Relaxed crystal structures

HfNiSb (Pnma), relaxed in PBE:
{"group": "Pnma", "cell": {"a": 6.698, "b": 4.112, "c": 7.748}, "sites": [["Ni", "4c", 0.1907, 0.25, 0.0931], ["Hf", "4c", 0.0007, 0.25, 0.6863], ["Sb", "4c", 0.2997, 0.25, 0.4071]]}

Rh2Sb (Pnma), relaxed in r2SCAN:
{"group": "Pnma", "cell": {"a": 5.801, "b": 4.171, "c": 7.971}, "sites": [["Rh", "4c", 0.1584, 0.25, 0.0691], ["Rh", "4c", 0.0401, 0.25, 0.6987], ["Sb", "4c", 0.217, 0.25, 0.3917]]}

ScRuSb (Pnma), relaxed in r2SCAN:
{"group": "Pnma", "cell": {"a": 6.837, "b": 4.474, "c": 7.509}, "sites": [["Ru", "4c", 0.1508, 0.25, 0.0532], ["Sc", "4c", -0.0056, 0.25, 0.7104], ["Sb", "4c", 0.2712, 0.25, 0.3888]]}

ZrTcSb (Pnma), relaxed in r2SCAN:
{"group": "Pnma", "cell": {"a": 6.817, "b": 4.568, "c": 7.558}, "sites": [["Tc", "4c", 0.1525, 0.25, 0.0555], ["Zr", "4c", -0.0112, 0.25, 0.7149], ["Sb", "4c", 0.2671, 0.25, 0.3944]]}

HfTcSb (Pnma), relaxed in r2SCAN:
{"group": "Pnma", "cell": {"a": 6.728, "b": 4.576, "c": 7.507}, "sites": [["Tc", "4c", 0.1539, 0.25, 0.054], ["Hf", "4c", -0.0131, 0.25, 0.7177], ["Sb", "4c", 0.2632, 0.25, 0.3954]]}
